Relaxed surfaces of TaNb5C4 (C2/m)

Miller indices refer to the conventional cell with roughly a = 13.8 Å, b = 3.1 Å, c = 6.3 Å, beta = 103.9°. A slab's termination, or an adsorbate's site, needn't be the most stable one. Unless it was free, the lattice is the bulk crystal's, which may come from another functional.

A (11-2) slab (16 C, 20 Nb and 4 Ta atoms), relaxed in RPBE:
40
Lattice="7.0648 0 0 2.8809 8.4376 0 0 0 21.7035" pbc="T T F"
C 4.942 0.728 7.406
C 7.762 2.16 7.388
C 2.169 6.311 7.383
C 4.989 7.718 7.411
Nb 2.769 1.299 7.628
Nb 5.706 2.708 7.602
Ta 9.926 8.41 7.622
Nb 8.525 4.279 7.688
Nb 4.254 5.749 7.679
Nb 7.146 7.1 7.651
Nb 4.925 0.721 9.705
C 2.796 1.39 9.744
C 5.658 2.815 9.712
Nb 4.989 7.727 9.724
C 2.887 8.432 9.716
Ta 7.764 2.111 9.782
Nb 3.531 3.474 9.809
C 8.453 4.233 9.75
Nb 6.334 4.91 9.783
Nb 9.21 6.336 9.785
Nb 2.835 1.421 11.92
Nb 5.639 2.858 11.894
Ta 8.47 4.221 11.922
Nb 9.906 8.433 11.918
C 0.717 2.098 11.953
C 3.512 3.517 11.991
C 6.374 4.942 11.96
Nb 4.245 5.611 11.999
C 9.163 6.337 11.988
Nb 7.062 7.042 11.979
Nb 4.916 0.583 14.025
Nb 7.71 2.052 14.015
Nb 3.464 3.623 14.102
Nb 6.401 5.032 14.075
Ta 9.19 6.359 14.082
Nb 4.905 7.669 14.053
C 7.001 0.02 14.32
C 8.473 4.171 14.316
C 4.228 5.603 14.297
C 7.062 7.051 14.293

A (11-2) slab with CO added as an adsorbate (17 C, 20 Nb, 1 O and 4 Ta atoms), relaxed in RPBE with the first 20 atoms held:
42
Lattice="7.0648 0 0 2.8809 8.4376 0 0 0 21.7035" pbc="T T F"
C 7.762 2.16 6.138
C 2.169 6.311 6.133
C 4.942 0.728 6.156
C 4.989 7.718 6.161
Nb 2.769 1.299 6.378
Nb 5.706 2.708 6.352
Nb 8.525 4.279 6.438
Nb 4.254 5.749 6.429
Nb 7.146 7.1 6.401
Ta 9.926 8.41 6.372
Nb 4.925 0.721 8.455
C 2.796 1.39 8.494
Ta 7.764 2.111 8.532
C 5.658 2.815 8.462
C 8.453 4.233 8.5
Nb 6.334 4.91 8.533
Nb 9.21 6.336 8.535
Nb 4.989 7.727 8.474
C 2.887 8.432 8.466
Nb 3.531 3.474 8.559
Nb 5.634 2.863 10.643
Nb 2.835 1.424 10.718
C 0.718 2.104 10.715
C 3.505 3.532 10.739
Ta 8.473 4.238 10.669
C 6.374 4.941 10.701
Nb 4.25 5.609 10.742
C 9.166 6.347 10.73
Nb 7.05 7.035 10.705
Nb 9.929 8.423 10.658
Nb 0.752 2.019 12.796
Nb 6.398 5.057 12.809
Ta 9.22 6.361 12.821
Nb 4.933 7.724 12.816
Nb 4.892 0.585 12.861
Nb 3.428 3.588 12.874
C 6.988 0.023 13.025
C 8.461 4.215 13.031
C 4.242 5.589 13.049
C 7.098 7.037 13.01
C 2.764 1.375 13.209
O 3.762 1.864 14.133
